Relaxed point defects in HfTiPd6 (P63/mmc)

Each is one defect in a periodic cell, named by the atoms that it adds and removes. Nearby atoms may have rearranged, and its site needn't be the most stable one. Unless it was free, the lattice is the bulk crystal's, which may come from another functional.

One interstitial C atom (CHf8Pd48Ti8), relaxed in r2SCAN with the lattice free:
65
Lattice="0 -0.0046 -9.1661 -5.5687 -9.678 -0.0049 -11.1373 0 0" pbc="T T T"
Pd -12.472 -7.295 -9.084
Pd -4.23 -7.295 -9.084
Hf -2.783 -4.726 -9.114
Pd -8.351 -0.044 -9.143
Pd -15.295 -8.861 -6.878
Pd -12.545 -8.861 -6.878
Pd -9.722 -8.855 -6.89
Pd -6.98 -8.855 -6.89
Pd -8.351 -6.468 -6.888
Pd -13.92 -6.448 -6.864
Ti -11.126 -6.429 -6.876
Ti -5.576 -6.429 -6.876
Pd -12.494 -4.001 -6.878
Pd -9.758 -4.016 -6.885
Pd -6.944 -4.016 -6.885
Pd -4.209 -4.001 -6.878
Pd -11.127 -1.627 -6.886
Ti -8.351 -1.603 -6.9
Pd -5.575 -1.627 -6.886
Ti -2.783 -1.594 -6.881
Hf -11.134 -9.669 -4.594
Pd -8.351 -9.666 -4.6
Hf -5.568 -9.669 -4.594
Pd -12.515 -7.251 -4.631
Pd -9.74 -7.252 -4.599
Pd -6.962 -7.252 -4.599
Pd -4.188 -7.251 -4.631
Pd -11.125 -4.828 -4.588
Hf -8.351 -4.836 -4.6
Pd -5.578 -4.828 -4.588
Hf -2.783 -4.809 -4.639
Pd -9.746 -2.423 -4.597
Pd -6.957 -2.423 -4.597
Pd -4.176 -2.405 -4.599
Pd -1.39 -2.405 -4.599
Pd -8.351 -0.038 -4.647
Ti -13.92 -8.149 -2.425
Pd -12.483 -5.595 -2.364
Pd -4.219 -5.595 -2.364
Pd -11.125 -8.04 -2.317
Ti -8.351 -8.043 -2.3
Pd -5.577 -8.04 -2.317
Pd -9.759 -5.654 -2.31
Pd -6.944 -5.654 -2.31
Ti -11.13 -3.189 -2.317
Pd -8.351 -3.203 -2.306
Ti -5.573 -3.189 -2.317
Pd -2.783 -3.165 -2.307
Pd -9.727 -0.825 -2.302
Pd -6.976 -0.825 -2.302
Pd -4.155 -0.8 -2.303
Pd -1.411 -0.8 -2.303
C -13.92 -6.568 -1.215
Pd -8.351 -9.663 -0.017
Pd -9.734 -7.254 -0.014
Pd -6.968 -7.254 -0.014
Pd -11.127 -4.825 -0.009
Hf -8.351 -4.836 -0.014
Pd -5.575 -4.825 -0.009
Pd -9.745 -2.428 -0.014
Pd -6.958 -2.428 -0.014
Pd -4.183 -2.392 -0.008
Pd -1.382 -2.392 -0.008
Hf -5.563 -0.004 -0.011
Hf -0.003 -0.004 -0.011
